Relaxed point defects in Ge5As2Te8 (P-3m1)

Each is one defect in a periodic cell, named by the atoms that it adds and removes. Nearby atoms may have rearranged, and its site needn't be the most stable one. Unless it was free, the lattice is the bulk crystal's, which may come from another functional.

One Te vacancy (As14Ge35Te55), relaxed in r2SCAN+D4:
104
Lattice="10.3764 3.5945 0 -8.3012 7.189 0 0 0 27.0829" pbc="T T T"
Te 2.083 1.154 1.984
Te -4.15 4.75 1.992
Te 8.304 4.749 1.983
Te 0.006 4.756 1.989
Te 4.157 4.756 1.988
Te -2.072 8.356 1.978
Te 2.075 8.351 1.99
Ge 0.007 2.367 3.49
Ge 4.171 2.385 3.498
Ge -6.217 5.974 3.503
Ge -2.069 5.999 3.506
Ge 2.108 5.982 3.504
Ge 6.237 5.969 3.512
Ge 0.004 9.572 3.505
Te 2.071 3.543 5.488
Te 6.225 3.543 5.498
Te -2.061 3.56 5.471
Te -4.149 7.137 5.479
Te -0.002 7.134 5.482
Te 4.162 7.131 5.485
Te 2.077 10.736 5.49
Ge 0.028 4.801 7.022
Ge 4.125 4.792 7.015
Ge 8.33 4.819 6.989
Ge -2.056 8.302 7.04
Ge 2.041 1.2 7.09
Ge -4.082 4.826 7.066
Ge 2.134 8.342 7.119
Te 0.027 2.335 8.911
Te -6.232 5.926 8.901
Te -2.07 5.938 8.916
Te 2.072 5.969 8.926
Te 0.004 9.552 8.899
Te 4.145 2.351 8.951
Te 6.236 5.95 8.959
As 0.088 0.062 10.518
As 0.085 7.413 10.535
As -3.972 7.216 10.608
As 4.078 7.219 10.587
As 2.156 3.399 10.687
As -2.241 3.521 10.741
As 6.207 3.68 10.697
Te 2.083 1.105 12.206
Te -4.169 4.748 12.239
Te 8.297 4.746 12.223
Te -2.059 8.365 12.221
Te 2.073 8.404 12.202
Te 4.145 4.744 12.255
Te 0.008 4.555 12.504
As 0.023 2.805 14.511
Te 4.051 2.401 14.681
Te 6.298 5.999 14.67
Te -2.106 6.074 14.703
Te 2.084 6.123 14.696
Te -6.284 6.007 14.907
Te -0.016 9.668 14.879
As -1.841 3.703 16.004
As 1.904 3.721 15.978
As 6.192 3.601 16.106
As 4.238 7.248 16.138
As -4.242 7.167 16.168
As -0.095 7.368 16.187
Te 8.296 4.792 18.236
Te 2.032 1.218 18.251
Te -4.162 4.812 18.279
Te -0.012 4.794 18.269
Te 4.133 4.805 18.312
Te -2.076 8.408 18.279
Te 2.08 8.392 18.277
Ge -0.042 2.405 19.738
Ge 4.035 2.427 19.747
Ge -6.223 6.031 19.742
Ge -2.082 6.014 19.735
Ge 6.249 5.954 19.737
Ge 0.014 9.628 19.74
Ge 2.097 6.067 19.758
Te -2.071 3.588 21.965
Te 2.075 3.56 21.96
Te 6.236 3.595 21.958
Te -4.156 7.17 21.965
Te -0.011 7.18 21.969
Te 4.13 7.18 21.957
Te 2.07 10.772 21.98
Ge 2.074 1.196 23.445
Ge -4.158 4.791 23.427
Ge -0.009 4.798 23.434
Ge 4.149 4.791 23.422
Ge 8.295 4.791 23.443
Ge -2.078 8.396 23.429
Ge 2.072 8.386 23.441
Te 0.004 2.368 25.542
Te 4.148 2.365 25.538
Te -6.229 5.96 25.535
Te -2.073 5.965 25.528
Te 2.078 5.966 25.537
Te 6.23 5.969 25.539
Te -0.002 9.563 25.533
Ge -2.063 3.589 27.033
Ge 2.074 3.588 27.03
Ge 6.229 3.586 27.02
Ge -4.149 7.176 27.027
Ge 0.002 7.174 27.026
Ge 4.159 7.177 27.033
Ge 2.075 10.774 27.031

One Te vacancy (As14Ge35Te55), relaxed in r2SCAN+rVV10:
104
Lattice="-8.2978 -7.1861 0 -10.3723 3.5931 0 2.0745 3.5931 -27.0051" pbc="T T T"
Ge -4.253 -0.028 -26.989
Ge 1.964 3.565 -26.979
Te -8.161 -2.35 -25.264
Te -14.375 1.243 -25.282
Te -10.235 1.247 -25.278
Te -6.083 1.244 -25.279
Te -1.932 1.244 -25.282
Te -8.162 4.827 -25.277
Te -4.009 4.836 -25.277
Ge -14.624 -1.231 -23.524
Ge -10.47 -1.224 -23.524
Ge -6.316 -1.217 -23.52
Ge -12.544 2.374 -23.524
Ge -8.398 2.376 -23.517
Ge -4.241 2.371 -23.526
Ge -0.098 2.372 -23.53
Te -6.08 -3.553 -21.805
Te -12.308 0.037 -21.809
Te -8.151 0.044 -21.808
Te -4.001 0.037 -21.798
Te -10.227 3.63 -21.804
Te -6.077 3.631 -21.804
Te -1.936 3.631 -21.808
Ge -12.526 -2.423 -20.017
Ge -8.404 -2.428 -20.017
Ge -14.6 1.151 -20.03
Ge -10.469 1.164 -20.031
Ge -6.312 1.167 -20.036
Ge -2.156 1.166 -20.014
Ge -8.394 4.758 -20.013
Te -14.413 -1.199 -18.336
Te -10.263 -1.176 -18.333
Te -6.122 -1.19 -18.342
Te -12.337 2.412 -18.343
Te -8.189 2.409 -18.34
Te -4.024 2.415 -18.33
Te 0.109 2.423 -18.335
As -10.523 -3.658 -16.481
As -6.36 -3.635 -16.462
As -12.598 -0.077 -16.478
As -4.317 -0.084 -16.498
As -10.526 3.525 -16.48
As -6.384 3.502 -16.473
As -8.422 -0.071 -16.445
Te -4.079 -2.409 -14.952
Te -12.368 -2.412 -14.945
Te -8.167 -2.391 -14.905
Te -6.151 1.142 -14.946
Te -10.29 1.187 -14.937
Te -1.982 1.199 -14.935
Te -8.211 4.762 -14.933
Te -10.386 -1.124 -12.077
Te -8.255 2.373 -12.087
Te -4.085 2.385 -12.066
Te -12.452 2.53 -12.092
Te -8.209 -4.778 -12.021
Te -14.515 -1.142 -12.029
As -4.206 -0.012 -10.936
As -10.527 -3.573 -10.48
As -12.716 -0.006 -10.459
As -8.653 0.069 -10.501
As -6.378 3.395 -10.506
As -10.571 3.662 -10.496
As -6.308 -3.868 -10.422
Te -2.07 1.206 -8.764
Te -16.51 -2.389 -8.672
Te -12.362 -2.35 -8.686
Te -4.092 -2.307 -8.674
Te -10.285 1.225 -8.67
Te -6.148 1.201 -8.665
Te -8.232 -2.397 -8.631
Ge -8.474 -4.847 -7.078
Ge -10.431 -1.281 -6.981
Ge -6.382 -1.241 -6.981
Ge -2.24 -1.2 -6.962
Ge -14.611 -1.136 -7.021
Ge -8.307 2.27 -6.958
Ge -4.323 2.384 -6.98
Te -10.232 -3.567 -5.21
Te -6.101 -3.557 -5.204
Te -14.415 -3.501 -5.241
Te -8.176 0.031 -5.189
Te -12.312 0.06 -5.211
Te -4.03 0.064 -5.227
Te -10.229 3.639 -5.223
Ge -8.399 -2.461 -3.453
Ge -16.722 -2.411 -3.489
Ge -12.551 -2.411 -3.491
Ge -4.232 -2.437 -3.492
Ge -10.477 1.19 -3.482
Ge -2.14 1.15 -3.488
Ge -6.337 1.191 -3.439
Te -12.299 -4.747 -1.752
Te -14.392 -1.149 -1.76
Te -6.085 -1.145 -1.759
Te -8.172 -4.752 -1.726
Te -10.239 -1.155 -1.74
Te -1.934 -1.153 -1.731
Te -8.169 2.445 -1.727
Ge -14.612 -3.621 -0.002
Ge -10.479 -3.611 0
Ge -12.547 -0.036 -0.017
Ge -8.398 -0.023 -0.012
Ge -4.25 -0.026 -0.008

One Te vacancy (As14Ge35Te55, charge +1, atomic moments summing to 0.5 μB), relaxed in r2SCAN+rVV10:
104
Lattice="-8.2978 -7.1861 0 -10.3723 3.5931 0 2.0745 3.5931 -27.0051" pbc="T T T"
Ge -12.552 -0.03 -26.992
Ge -8.413 -0.028 -26.987
Ge -4.265 -0.034 -26.977
Ge -2.18 3.556 -27
Ge 1.958 3.556 -26.974
Te -8.17 -2.352 -25.28
Te -14.389 1.241 -25.293
Te -10.243 1.241 -25.289
Te -6.097 1.238 -25.295
Te -1.94 1.232 -25.298
Te -8.169 4.82 -25.291
Te -4.018 4.83 -25.293
Ge -14.633 -1.234 -23.519
Ge -10.482 -1.229 -23.52
Ge -6.332 -1.225 -23.507
Ge -12.557 2.37 -23.511
Ge -8.411 2.371 -23.505
Ge -4.258 2.368 -23.516
Ge -0.107 2.364 -23.522
Te -6.092 -3.559 -21.815
Te -12.32 0.034 -21.817
Te -8.168 0.04 -21.813
Te -4.019 0.036 -21.809
Te -10.241 3.628 -21.814
Te -6.089 3.626 -21.818
Te -1.947 3.625 -21.82
Ge -12.539 -2.424 -20.013
Ge -8.424 -2.431 -20.013
Ge -14.618 1.152 -20.027
Ge -10.484 1.162 -20.025
Ge -6.332 1.165 -20.03
Ge -2.169 1.166 -20.009
Ge -8.409 4.757 -20.002
Te -6.136 -1.19 -18.355
Te -12.35 2.412 -18.353
Te -14.424 -1.205 -18.34
Te -10.288 -1.179 -18.34
Te -8.203 2.412 -18.348
Te -4.037 2.412 -18.341
Te 0.091 2.42 -18.348
As -10.54 -3.666 -16.482
As -6.374 -3.633 -16.457
As -12.602 -0.079 -16.463
As -4.328 -0.084 -16.504
As -10.535 3.529 -16.486
As -6.401 3.517 -16.477
As -8.432 -0.07 -16.443
Te -4.1 -2.408 -14.952
Te -12.381 -2.416 -14.936
Te -8.183 -2.388 -14.903
Te -6.161 1.135 -14.948
Te -10.303 1.193 -14.939
Te -1.998 1.194 -14.942
Te -8.226 4.767 -14.935
Te -10.349 -1.12 -12.08
Te -8.24 2.39 -12.089
Te -4.064 2.427 -12.053
Te -12.414 2.517 -12.075
Te -8.196 -4.766 -12.047
Te -14.485 -1.154 -12.04
As -4.168 0.045 -10.708
As -10.501 -3.556 -10.518
As -12.676 -0.018 -10.462
As -8.615 0.069 -10.489
As -6.358 3.444 -10.503
As -10.534 3.622 -10.54
As -6.316 -3.857 -10.423
Te -2.021 1.208 -8.751
Te -16.508 -2.388 -8.689
Te -8.21 -2.393 -8.655
Te -12.343 -2.34 -8.705
Te -4.058 -2.3 -8.698
Te -10.264 1.235 -8.68
Te -6.1 1.225 -8.704
Ge -8.448 -4.823 -7.039
Ge -10.421 -1.271 -6.985
Ge -14.602 -1.165 -6.982
Ge -6.354 -1.239 -6.97
Ge -2.217 -1.198 -6.955
Ge -4.278 2.379 -6.982
Ge -8.328 2.301 -6.914
Te -14.396 -3.505 -5.258
Te -10.221 -3.567 -5.229
Te -6.094 -3.548 -5.22
Te -8.164 0.026 -5.209
Te -12.296 0.061 -5.233
Te -4.025 0.063 -5.238
Te -10.224 3.632 -5.246
Ge -16.716 -2.418 -3.475
Ge -12.548 -2.405 -3.469
Ge -4.231 -2.438 -3.484
Ge -10.473 1.177 -3.463
Ge -2.163 1.154 -3.455
Ge -8.394 -2.461 -3.44
Ge -6.333 1.176 -3.427
Te -12.31 -4.747 -1.768
Te -14.392 -1.156 -1.774
Te -10.235 -1.163 -1.758
Te -6.085 -1.15 -1.77
Te -8.171 -4.76 -1.744
Te -1.939 -1.158 -1.749
Te -8.17 2.446 -1.747
Ge -12.553 -0.038 -0.002
Ge -8.403 -0.028 0

One Te vacancy (As14Ge35Te55, charge +2), relaxed in r2SCAN+rVV10:
104
Lattice="-8.2978 -7.1861 0 -10.3723 3.5931 0 2.0745 3.5931 -27.0051" pbc="T T T"
Te -8.186 -2.325 -25.297
Te -14.357 1.234 -25.264
Te -10.242 1.238 -25.254
Te -8.129 4.789 -25.337
Te -6.059 1.162 -25.194
Te -1.853 1.276 -25.18
Te -4.067 4.837 -25.184
Ge -6.292 -1.155 -23.667
Ge -6.196 5.91 -23.741
Ge -10.48 -1.207 -23.466
Ge -12.533 2.374 -23.505
Ge -8.393 2.373 -23.514
Ge -0.02 2.4 -23.49
Ge -4.211 2.356 -23.446
Te -12.329 0.026 -21.781
Te -8.148 0.046 -21.808
Te -4.009 0.015 -21.767
Te -10.233 3.641 -21.765
Te -6.063 3.644 -21.775
Te -1.904 3.635 -21.761
Ge -10.457 1.163 -20.085
Ge -6.317 1.246 -20.1
Ge -12.515 -2.405 -20.019
Ge -8.348 -2.417 -19.981
Ge -2.158 1.152 -20.028
Ge -14.53 1.252 -19.855
Ge -8.409 4.765 -19.942
Te -10.174 -1.198 -18.357
Te -12.444 2.339 -18.415
Te -8.202 2.489 -18.371
Te -14.403 -1.167 -18.28
Te -6.104 -1.126 -18.255
Te -4.045 2.413 -18.279
Te 0.072 2.417 -18.272
As -10.539 -3.667 -16.475
As -6.399 -3.546 -16.508
As -4.291 -0.046 -16.454
As -6.322 3.524 -16.48
As -12.643 -0.068 -16.448
As -8.434 -0.063 -16.361
As -10.342 3.652 -16.21
Te -12.406 -2.417 -14.927
Te -8.236 -2.38 -14.886
Te -4.097 -2.432 -14.914
Te -6.143 1.199 -14.923
Te -8.212 4.793 -14.907
Te -10.276 1.197 -14.833
Te -1.956 1.213 -14.837
Te -8.267 -4.751 -12.093
Te -14.501 -1.176 -12.06
Te -10.354 -1.153 -12.101
Te -6.195 -1.17 -12.084
Te -12.427 2.438 -12.096
Te -8.264 2.417 -12.096
Te -4.135 2.433 -12.062
As -12.626 -0.022 -10.562
As -8.491 -0.007 -10.568
As -10.561 -3.618 -10.543
As -6.406 -3.621 -10.537
As -4.343 -0.04 -10.528
As -6.397 3.546 -10.538
As -10.57 3.569 -10.542
Te -16.546 -2.378 -8.674
Te -12.389 -2.385 -8.686
Te -8.242 -2.379 -8.679
Te -4.089 -2.383 -8.681
Te -10.315 1.215 -8.689
Te -6.17 1.209 -8.673
Te -2.017 1.215 -8.694
Ge -8.427 -4.826 -7.028
Ge -14.658 -1.25 -7.017
Ge -10.498 -1.243 -7.031
Ge -6.352 -1.247 -7.025
Ge -2.201 -1.232 -7.018
Ge -8.432 2.358 -7.012
Ge -4.281 2.357 -7.005
Te -14.415 -3.586 -5.222
Te -10.265 -3.56 -5.218
Te -6.117 -3.569 -5.222
Te -12.338 0.017 -5.234
Te -8.2 0.033 -5.22
Te -4.039 0.02 -5.221
Te -10.268 3.623 -5.212
Ge -10.462 1.129 -3.565
Ge -16.726 -2.404 -3.509
Ge -12.557 -2.444 -3.521
Ge -8.409 -2.448 -3.515
Ge -4.252 -2.443 -3.531
Ge -6.341 1.169 -3.52
Ge -2.191 1.162 -3.523
Te -10.253 -1.16 -1.755
Te -6.077 -1.202 -1.752
Te -12.325 -4.771 -1.732
Te -8.172 -4.748 -1.747
Te -14.385 -1.18 -1.732
Te -1.96 -1.155 -1.723
Te -8.177 2.421 -1.74
Ge -6.308 -3.624 -0.06
Ge -4.152 -0.107 -0.13
Ge -8.394 0.01 -0.111
Ge -14.605 -3.615 -0.045
Ge -10.493 -3.611 -0.003
Ge -12.533 -0.052 0.002
Ge -0.116 -0.01 -0.003

One Te vacancy (As14Ge35Te55, charge +2), relaxed in HSE06:
104
Lattice="-8.2978 -7.1861 0 -10.3723 3.5931 0 2.0745 3.5931 -27.0051" pbc="T T T"
Ge -12.549 -0.065 -26.966
Ge -8.402 -0.063 -26.957
Ge -4.262 -0.05 -26.956
Ge -2.168 3.554 -26.951
Ge -10.477 3.532 -26.942
Ge 1.984 3.54 -26.936
Ge -6.329 3.552 -26.95
Te -8.158 -2.394 -25.293
Te -14.389 1.206 -25.306
Te -10.236 1.199 -25.291
Te -6.098 1.208 -25.303
Te -1.944 1.2 -25.3
Te -8.167 4.796 -25.296
Te -4.012 4.797 -25.296
Ge -10.494 -1.286 -23.495
Ge -6.343 -1.28 -23.495
Ge -12.567 2.31 -23.496
Ge -8.42 2.303 -23.487
Ge -4.28 2.314 -23.494
Ge -0.127 2.305 -23.492
Ge -6.349 5.91 -23.493
Te -6.109 -3.609 -21.839
Te -12.329 -0.024 -21.835
Te -8.183 -0.017 -21.838
Te -4.031 -0.018 -21.833
Te -10.258 3.574 -21.83
Te -6.106 3.58 -21.835
Te -1.968 3.567 -21.839
Ge -8.467 -2.529 -20.012
Ge -14.656 1.077 -20.025
Ge -10.52 1.061 -20.013
Ge -6.37 1.081 -20.039
Ge -2.207 1.063 -20.011
Ge -8.453 4.676 -20.013
Ge -4.281 4.667 -20.011
Te -14.452 -1.271 -18.366
Te -10.317 -1.264 -18.368
Te -6.17 -1.264 -18.39
Te -12.38 2.331 -18.374
Te -8.234 2.34 -18.377
Te -4.078 2.327 -18.361
Te 0.051 2.335 -18.376
As -4.41 -0.204 -16.556
As -6.449 -3.759 -16.504
As -12.677 -0.208 -16.499
As -8.51 -0.176 -16.494
As -10.602 3.407 -16.493
As -6.472 3.396 -16.51
As -2.311 3.393 -16.516
Te -12.407 -2.5 -14.998
Te -8.229 -2.466 -14.989
Te -4.152 -2.502 -15.035
Te -10.326 1.11 -14.995
Te -6.215 1.059 -15.036
Te -2.048 1.104 -15.002
Te -8.272 4.702 -15.005
Te -12.356 2.476 -12.155
Te -14.409 -1.093 -12.101
Te -8.204 2.504 -12.094
Te -8.248 -4.748 -12.045
Te -10.28 -1.01 -12.048
Te -4.032 2.633 -12.013
As -10.572 3.68 -10.648
As -6.323 3.768 -10.603
As -10.503 -3.284 -10.5
As -12.641 0.164 -10.547
As -8.536 0.264 -10.488
As -6.511 -3.753 -10.32
As -4.066 0.491 -10.304
Te -16.519 -2.311 -8.756
Te -2.019 1.248 -8.821
Te -8.184 -2.352 -8.668
Te -12.316 -2.256 -8.708
Te -4.029 -2.29 -8.711
Te -10.203 1.301 -8.695
Te -6.025 1.397 -8.663
Ge -2.201 -1.177 -6.965
Ge -14.595 -1.067 -7.022
Ge -6.281 -1.115 -7.001
Ge -10.436 -1.169 -6.948
Ge -4.196 2.511 -6.897
Ge -8.352 2.383 -6.801
Ge -8.223 -4.596 -6.728
Te -14.354 -3.482 -5.255
Te -6.061 -3.518 -5.269
Te -12.28 0.06 -5.263
Te -3.99 0.059 -5.263
Te -10.179 -3.5 -5.187
Te -8.122 0.058 -5.24
Te -10.194 3.654 -5.223
Ge -16.668 -2.413 -3.418
Ge -12.545 -2.383 -3.412
Ge -8.364 -2.411 -3.354
Ge -10.45 1.16 -3.444
Ge -6.295 1.215 -3.445
Ge -2.167 1.171 -3.426
Ge -4.168 -2.351 -3.347
Te -12.293 -4.754 -1.768
Te -8.156 -4.768 -1.762
Te -14.375 -1.152 -1.759
Te -1.917 -1.178 -1.779
Te -6.057 -1.134 -1.767
Te -8.148 2.433 -1.773
Te -10.216 -1.162 -1.75

One Te vacancy (As14Ge35Te55), relaxed in HSE06:
104
Lattice="-8.2978 -7.1861 0 -10.3723 3.5931 0 2.0745 3.5931 -27.0051" pbc="T T T"
Ge -4.239 -0.029 -26.978
Ge -6.313 3.566 -26.998
Ge 1.972 3.564 -26.964
Te -8.15 -2.354 -25.267
Te -14.361 1.246 -25.292
Te -6.07 1.233 -25.278
Te -10.225 1.253 -25.281
Te -1.922 1.255 -25.291
Te -8.149 4.824 -25.275
Te -3.999 4.843 -25.289
Ge -6.315 -1.25 -23.525
Ge -10.473 -1.239 -23.533
Ge -8.392 2.347 -23.52
Ge -4.242 2.344 -23.526
Ge -12.543 2.357 -23.535
Ge -0.098 2.352 -23.534
Ge -6.324 5.928 -23.516
Te -6.082 -3.581 -21.82
Te -12.309 0.023 -21.827
Te -8.157 0.011 -21.82
Te -4.008 0.018 -21.821
Te -10.23 3.61 -21.82
Te -6.079 3.61 -21.821
Te -1.938 3.613 -21.828
Ge -12.549 -2.487 -20.037
Ge -8.43 -2.496 -20.029
Ge -14.627 1.088 -20.045
Ge -10.488 1.099 -20.041
Ge -6.342 1.095 -20.044
Ge -2.18 1.109 -20.04
Ge -8.419 4.696 -20.031
Te -14.436 -1.243 -18.371
Te -10.29 -1.228 -18.365
Te -6.148 -1.247 -18.372
Te -12.358 2.37 -18.371
Te -8.218 2.357 -18.365
Te -4.054 2.365 -18.367
Te 0.084 2.366 -18.355
As -4.378 -0.182 -16.553
As -6.423 -3.757 -16.499
As -12.664 -0.173 -16.532
As -8.488 -0.171 -16.492
As -10.596 3.427 -16.517
As -6.449 3.401 -16.518
As -2.288 3.42 -16.531
Te -12.394 -2.457 -15.021
Te -8.203 -2.458 -14.975
Te -4.106 -2.452 -15.023
Te -10.315 1.131 -15.002
Te -6.179 1.091 -15.016
Te -2.022 1.152 -15.002
Te -8.23 4.704 -14.989
Te -8.139 -4.787 -11.972
Te -14.5 -1.062 -11.964
Te -10.36 -1.075 -12.039
Te -2.042 -0.958 -12.03
Te -8.22 2.339 -11.995
Te -4.074 2.492 -12.022
As -4.165 0.103 -10.95
As -10.565 -3.39 -10.469
As -6.202 -3.919 -10.411
As -12.746 0.111 -10.395
As -8.666 0.139 -10.44
As -6.36 3.333 -10.408
As -10.591 3.798 -10.436
Te -12.334 -2.272 -8.696
Te -4.075 -2.239 -8.674
Te -2.038 1.28 -8.734
Te -16.473 -2.357 -8.632
Te -8.209 -2.365 -8.577
Te -6.125 1.234 -8.64
Te -10.268 1.255 -8.629
Ge -8.454 -4.785 -7.063
Ge -10.38 -1.233 -6.986
Ge -14.608 -1.054 -6.981
Ge -2.22 -1.121 -6.964
Ge -6.417 -1.242 -6.894
Ge -8.301 2.269 -6.903
Ge -4.322 2.444 -6.935
Te -14.4 -3.453 -5.238
Te -10.208 -3.536 -5.194
Te -6.082 -3.531 -5.188
Te -8.162 0.044 -5.157
Te -12.293 0.111 -5.201
Te -4.01 0.118 -5.244
Te -10.21 3.658 -5.194
Ge -12.528 -2.357 -3.506
Ge -4.21 -2.405 -3.479
Ge -10.485 1.236 -3.473
Ge -2.132 1.187 -3.504
Ge -16.719 -2.414 -3.45
Ge -8.409 -2.447 -3.406
Ge -6.311 1.214 -3.41
Te -12.279 -4.715 -1.762
Te -14.368 -1.115 -1.769
Te -6.069 -1.118 -1.76
Te -8.158 -4.745 -1.712
Te -10.226 -1.138 -1.724
Te -1.918 -1.122 -1.726
Te -8.146 2.447 -1.72
Ge -14.595 -3.623 -0.001
Ge -10.474 -3.598 0
Ge -12.544 -0.015 -0.013
Ge -4.244 -0.004 -0.015

Zr in place of one As atom (As13Ge35Te56Zr, charge +1), relaxed in r2SCAN+rVV10:
105
Lattice="-8.2978 -7.1861 0 -10.3723 3.5931 0 2.0745 3.5931 -27.0051" pbc="T T T"
Te -8.325 -2.296 -25.234
Te -14.544 1.302 -25.231
Te -10.389 1.299 -25.228
Te -6.254 1.303 -25.228
Te -2.093 1.303 -25.222
Te -8.324 4.894 -25.219
Te -4.17 4.888 -25.238
Ge -10.393 -1.292 -23.582
Ge -6.24 -1.288 -23.577
Ge -12.425 2.326 -23.579
Ge -8.308 2.33 -23.571
Ge -4.156 2.326 -23.585
Ge -6.233 5.926 -23.616
Ge 0.005 2.323 -23.522
Te -6.243 -3.47 -21.754
Te -4.201 0.119 -21.77
Te -12.471 0.133 -21.737
Te -8.338 0.116 -21.745
Te -10.407 3.717 -21.722
Te -6.254 3.731 -21.737
Te -2.086 3.71 -21.748
Ge -6.247 1.227 -20.217
Ge -8.28 -2.481 -20.1
Ge -12.416 -2.435 -20.054
Ge -2.136 1.114 -20.086
Ge -10.403 1.112 -20.043
Ge -14.49 1.159 -20.022
Ge -8.308 4.755 -20.03
Te -14.554 -1.051 -18.258
Te -10.406 -1.095 -18.265
Te -6.221 -1.101 -18.273
Te -12.469 2.512 -18.286
Te -8.309 2.514 -18.265
Te -0.001 2.55 -18.255
Te -4.183 2.519 -18.243
Zr -6.253 -3.418 -16.562
As -10.491 -3.666 -16.457
As -12.349 -0.108 -16.53
As -4.033 -0.075 -16.453
As -6.242 3.492 -16.502
As -10.253 3.58 -16.482
As -8.297 -0.015 -16.36
Te -10.341 1.277 -14.961
Te -8.339 4.931 -14.978
Te -12.461 -2.322 -14.935
Te -8.37 -2.308 -14.882
Te -4.137 -2.305 -14.914
Te -6.255 1.305 -14.912
Te -2.12 1.267 -14.922
Te -8.296 -4.763 -12.083
Te -14.524 -1.169 -12.071
Te -6.217 -1.155 -12.105
Te -10.387 -1.139 -12.064
Te -4.151 2.428 -12.072
Te -12.422 2.433 -12.047
Te -8.297 2.401 -12.042
As -10.32 -3.793 -10.559
As -6.194 -3.791 -10.568
As -8.252 -0.172 -10.58
As -4.111 -0.202 -10.564
As -12.419 -0.202 -10.538
As -10.333 3.361 -10.512
As -6.176 3.373 -10.54
Te -16.58 -2.362 -8.66
Te -2.063 1.228 -8.655
Te -12.443 -2.366 -8.649
Te -8.291 -2.367 -8.647
Te -4.148 -2.353 -8.647
Te -10.367 1.217 -8.645
Te -6.219 1.222 -8.645
Ge -8.249 -4.917 -7.036
Ge -10.325 -1.351 -7.021
Ge -14.475 -1.333 -7.032
Ge -6.194 -1.341 -7.024
Ge -12.417 2.26 -7.021
Ge -8.252 2.259 -7.022
Ge -4.105 2.255 -7.027
Te -14.524 -3.505 -5.186
Te -10.376 -3.521 -5.177
Te -6.227 -3.523 -5.184
Te -12.455 0.084 -5.179
Te -8.301 0.081 -5.177
Te -4.156 0.079 -5.182
Te -10.374 3.674 -5.182
Ge -16.572 -2.501 -3.536
Ge -12.419 -2.501 -3.527
Ge -8.264 -2.503 -3.523
Ge -4.128 -2.496 -3.532
Ge -10.348 1.093 -3.533
Ge -6.193 1.091 -3.53
Ge -2.042 1.087 -3.538
Te -12.458 -4.7 -1.706
Te -8.312 -4.704 -1.702
Te -14.535 -1.102 -1.702
Te -10.387 -1.104 -1.707
Te -6.242 -1.103 -1.698
Te -2.09 -1.105 -1.704
Te -8.31 2.486 -1.705
Ge -14.511 -3.68 -0.073
Ge -10.357 -3.69 -0.052
Ge -12.437 -0.087 -0.056
Ge -4.132 -0.101 -0.054
Ge -10.361 3.501 -0.056
Ge -6.212 -3.674 -0.048
Ge -8.296 -0.101 -0.044

Zr in place of one As atom (As13Ge35Te56Zr, atomic moments summing to 0.6 μB), loosely relaxed in r2SCAN+rVV10:
105
Lattice="-8.2978 -7.1861 0 -10.3723 3.5931 0 2.0745 3.5931 -27.0051" pbc="T T T"
Te -8.179 -2.375 -25.266
Te -14.4 1.22 -25.267
Te -10.254 1.213 -25.262
Te -6.101 1.217 -25.269
Te -1.94 1.218 -25.273
Te -8.183 4.809 -25.262
Te -4.024 4.814 -25.27
Ge -4.234 2.354 -23.561
Ge -14.624 -1.215 -23.549
Ge -10.467 -1.227 -23.528
Ge -6.324 -1.237 -23.509
Ge -12.544 2.376 -23.546
Ge -8.4 2.356 -23.537
Ge -0.08 2.35 -23.545
Te -6.093 -3.573 -21.809
Te -12.308 0.026 -21.797
Te -8.168 0.014 -21.793
Te -4.006 0.013 -21.81
Te -10.224 3.613 -21.784
Te -6.08 3.616 -21.828
Te -1.935 3.603 -21.782
Ge -12.472 -2.453 -20.15
Ge -14.586 1.16 -20.084
Ge -6.295 1.216 -20.077
Ge -8.357 -2.447 -20.027
Ge -10.437 1.171 -20.032
Ge -2.15 1.157 -20.046
Ge -8.348 4.731 -20.009
Te -14.416 -1.16 -18.327
Te -10.268 -1.193 -18.311
Te -6.062 -1.243 -18.336
Te -12.329 2.397 -18.334
Te -8.164 2.406 -18.346
Te -4.047 2.382 -18.327
Te 0.181 2.43 -18.338
As -10.5 -3.608 -16.488
Zr -6.129 -3.626 -16.519
As -12.521 -0.069 -16.47
As -8.469 -0.082 -16.453
As -4.171 0.044 -16.506
As -10.474 3.547 -16.511
As -6.319 3.439 -16.435
Te -8.213 -2.457 -14.988
Te -10.303 1.174 -14.98
Te -6.107 1.192 -14.955
Te -1.984 1.18 -14.985
Te -8.222 4.794 -14.975
Te -12.356 -2.423 -14.945
Te -4.001 -2.379 -14.936
Te -8.283 -4.726 -12.055
Te -14.482 -1.165 -12.091
Te -6.195 -1.168 -12.078
Te -8.267 2.422 -12.052
Te -4.111 2.444 -12.063
Te -10.366 -1.105 -12.045
Te -12.398 2.473 -12.043
As -10.557 -3.592 -10.499
As -6.407 -3.571 -10.521
As -12.597 -0.029 -10.545
As -4.335 -0.033 -10.514
As -8.512 0.068 -10.492
As -10.564 3.638 -10.498
As -6.389 3.579 -10.523
Te -6.174 1.224 -8.65
Te -16.533 -2.369 -8.647
Te -12.4 -2.36 -8.645
Te -8.24 -2.374 -8.649
Te -4.1 -2.362 -8.642
Te -10.33 1.234 -8.644
Te -2.023 1.235 -8.649
Ge -8.405 -4.801 -6.988
Ge -14.653 -1.219 -6.981
Ge -10.496 -1.216 -6.976
Ge -6.339 -1.226 -6.985
Ge -2.227 -1.213 -6.96
Ge -8.417 2.381 -6.976
Ge -4.29 2.389 -6.979
Te -14.418 -3.556 -5.201
Te -10.264 -3.564 -5.206
Te -6.12 -3.566 -5.2
Te -12.339 0.032 -5.203
Te -8.192 0.028 -5.202
Te -4.054 0.039 -5.202
Te -10.26 3.624 -5.204
Ge -16.711 -2.428 -3.479
Ge -12.558 -2.421 -3.481
Ge -8.414 -2.422 -3.483
Ge -4.266 -2.421 -3.48
Ge -10.474 1.172 -3.484
Ge -6.347 1.173 -3.474
Ge -2.184 1.173 -3.483
Te -12.331 -4.768 -1.736
Te -8.189 -4.766 -1.728
Te -14.41 -1.173 -1.736
Te -10.26 -1.172 -1.732
Te -6.115 -1.17 -1.73
Te -1.959 -1.172 -1.73
Te -8.189 2.423 -1.724
Ge -14.635 -3.618 0.001
Ge -10.482 -3.638 -0.002
Ge -6.338 -3.615 -0.006
Ge -12.549 -0.033 -0.019
Ge -8.401 -0.041 -0.004
Ge -4.257 -0.026 -0.004
Ge -0.115 -0.025 0.001
